Relaxed point defects in SbKNa2 (Fm-3m)

Each is one defect in a periodic cell, named by the atoms that it adds and removes. Nearby atoms may have rearranged, and its site needn't be the most stable one. Unless it was free, the lattice is the bulk crystal's, which may come from another functional.

One interstitial H atom (HK12Na24Sb12, charge +1), relaxed in r2SCAN+rVV10:
49
Lattice="-7.6689 0 -7.6689 -7.6689 7.6689 0 7.6689 7.6689 -7.6689" pbc="T T T"
Sb -7.636 15.244 -15.269
Na -1.97 9.624 -13.367
Na -5.584 13.303 -13.347
Sb -7.668 11.547 -11.557
Sb -3.832 7.668 -11.506
K 0.002 7.663 -11.476
Sb -3.822 15.324 -11.502
K -3.837 11.44 -11.448
Na -13.31 9.658 -9.676
Na 1.896 5.742 -9.572
Na -9.55 5.758 -9.585
Na -5.757 5.766 -9.59
Na -1.939 5.752 -9.579
Na -9.57 9.594 -9.619
Na -5.764 9.557 -9.578
Na -1.905 9.556 -9.564
Na 1.923 9.581 -9.617
Na -1.969 13.349 -9.635
K -7.661 3.809 -7.695
Sb -3.839 3.82 -7.671
K -11.436 7.665 -7.678
Sb -7.662 7.672 -7.68
K -3.841 7.663 -7.674
Sb -0.006 7.66 -7.669
K 3.788 7.658 -7.672
K -0.002 11.449 -7.68
K -7.674 11.494 -7.684
Sb -3.832 11.504 -7.668
Na -9.569 5.722 -5.753
Na -5.77 5.765 -5.796
Na -1.905 5.761 -5.785
Na -9.555 9.571 -5.776
Na -5.754 9.577 -5.782
Na -1.939 9.559 -5.754
Na 1.901 9.554 -5.761
Na -5.676 1.957 -5.699
Na 1.884 5.734 -5.749
Na 5.62 5.693 -5.696
K -3.823 3.902 -3.909
K -7.658 7.653 -3.854
Sb -7.663 3.835 -3.831
Sb -0.011 3.811 -3.828
K 3.827 3.838 -3.847
Sb -3.844 7.66 -3.822
K -0.005 7.66 -3.849
Na -2.061 2.015 -2.039
Na -5.671 5.68 -1.958
H -0.06 1.136 -1.209
Sb -3.825 3.815 -0.008

One interstitial H atom (HK12Na24Sb12, atomic moments summing to 0.4 μB), loosely relaxed in r2SCAN+rVV10:
49
Lattice="-7.6689 0 -7.6689 -7.6689 7.6689 0 7.6689 7.6689 -7.6689" pbc="T T T"
Na -1.893 9.581 -13.444
Na -9.558 13.403 -13.404
Na -5.751 13.386 -13.426
Sb -3.828 7.678 -11.53
K 0.05 7.669 -11.516
Sb -7.656 11.5 -11.509
K -3.825 11.467 -11.501
Sb -3.792 15.169 -11.341
Na -5.744 5.781 -9.638
Na -1.928 5.78 -9.623
Na -9.607 9.6 -9.607
Na -5.77 9.568 -9.591
Na -1.906 9.556 -9.592
Na 1.916 9.574 -9.547
Na -1.866 13.316 -9.508
Na -5.775 13.369 -9.532
K -7.696 3.92 -7.766
Sb -3.848 3.938 -7.789
K -0.017 3.857 -7.709
Sb -7.694 7.668 -7.682
K -3.843 7.678 -7.684
Sb 0.005 7.668 -7.668
Sb -3.836 11.472 -7.653
K 0.026 11.47 -7.652
Sb 3.834 11.493 -7.664
K 3.847 7.635 -7.64
K -11.512 7.741 -7.596
Na -5.855 2.046 -5.905
Na -9.578 5.715 -5.756
Na 1.891 5.736 -5.751
Na -5.732 5.76 -5.77
Na -1.947 5.75 -5.764
Na -9.531 9.638 -5.842
Na -5.775 9.579 -5.764
Na -1.93 9.565 -5.75
Na 1.93 9.559 -5.744
H -3.916 1.454 -5.349
K -3.839 3.703 -3.92
Sb -0.032 3.825 -3.852
Sb -3.848 7.674 -3.851
K -3.842 11.506 -3.862
Sb -7.653 3.821 -3.843
K -7.674 7.634 -3.82
K -0.027 7.66 -3.842
Na -2.015 5.763 -1.953
Na -5.749 9.59 -1.951
Na -1.901 1.9 -1.891
Na -5.691 5.742 -1.925
Sb -7.653 7.659 -0.005

One interstitial H atom (HK23Na46Sb23, charge -1), relaxed in r2SCAN+rVV10:
93
Lattice="-7.6689 11.5033 -3.8344 -11.5033 -7.6689 3.8344 7.6689 3.8344 11.5033" pbc="T T T"
Na -9.565 9.617 -1.922
Na -5.704 9.578 -1.842
K -11.537 7.726 -0.075
Sb -11.517 3.824 -0.026
K -7.675 3.835 -0.03
Sb -3.816 3.831 -0.009
Sb -7.69 7.636 0.005
K -15.352 3.924 0.103
K -3.832 7.626 0.072
Na -9.574 -1.805 1.794
Na -5.751 -1.824 1.801
H -15.33 5.648 1.833
Na -13.438 -1.901 1.894
Na -9.612 1.939 1.888
Na -5.726 1.937 1.885
Na -1.871 1.914 1.921
Na -13.317 5.707 1.87
Na -9.629 5.728 1.897
Na -5.76 5.709 1.935
Na -1.883 5.725 1.934
Na -9.59 9.564 1.906
Na -13.485 1.901 1.984
Na -5.751 9.482 2.013
Sb -7.666 -3.56 3.539
K -11.457 -3.776 3.742
Sb -11.497 -0.006 3.827
K -7.657 0.036 3.763
Sb -3.803 0.022 3.819
Sb -7.679 3.819 3.826
K -3.808 3.808 3.848
Sb 0.026 3.808 3.824
Sb -11.509 7.637 3.817
K -7.717 7.612 3.85
K 0.072 -0.034 3.894
K -11.566 3.769 3.894
Sb -3.834 7.567 3.919
K -3.839 11.416 3.895
Sb -15.326 3.549 4.134
Na -9.688 -5.747 5.668
Na -9.524 -1.92 5.682
Na -5.8 -1.923 5.686
Na -5.758 1.901 5.736
Na 2.022 5.64 5.655
Na -1.905 13.389 5.732
Na 1.994 1.845 5.775
Na -9.574 1.89 5.754
Na -1.903 1.883 5.754
Na -13.464 5.673 5.794
Na -9.614 5.722 5.75
Na -5.75 5.72 5.753
Na -1.92 5.734 5.768
Na -5.78 9.54 5.766
Na -1.88 9.546 5.771
Na -13.415 1.8 5.871
K -7.655 -4.099 7.431
Sb -7.658 -0.012 7.645
K 0.033 3.832 7.621
Sb -7.683 7.66 7.649
Sb 0.022 7.663 7.646
Sb -3.809 11.503 7.641
K -11.432 -0.072 7.702
K -3.855 -0.036 7.654
Sb -0.019 -0.018 7.687
Sb -11.465 3.818 7.704
K -7.671 3.826 7.677
Sb -3.851 3.818 7.668
Sb 3.854 3.815 7.669
K -11.494 7.671 7.656
K -3.865 7.666 7.686
K 0.007 11.519 7.683
Na -5.81 -2.018 9.503
Na -1.912 5.753 9.535
Na 1.913 5.766 9.546
Na -1.934 -1.901 9.577
Na -9.583 1.927 9.607
Na -5.751 1.888 9.562
Na -1.929 1.942 9.551
Na 1.937 1.933 9.566
Na -9.565 5.786 9.615
Na -5.818 5.791 9.605
Na -5.803 9.646 9.579
Na -1.922 9.585 9.582
Na 1.937 9.594 9.586
K 0.006 0.055 11.445
Sb 0.009 3.919 11.399
K -7.663 -0.028 11.461
Sb -3.862 -0.002 11.453
Sb -7.673 3.826 11.506
K -3.889 3.874 11.46
K 3.884 3.874 11.455
Na -5.722 -1.902 13.392
Na -1.859 -1.848 13.379
Sb -3.831 -3.831 15.322
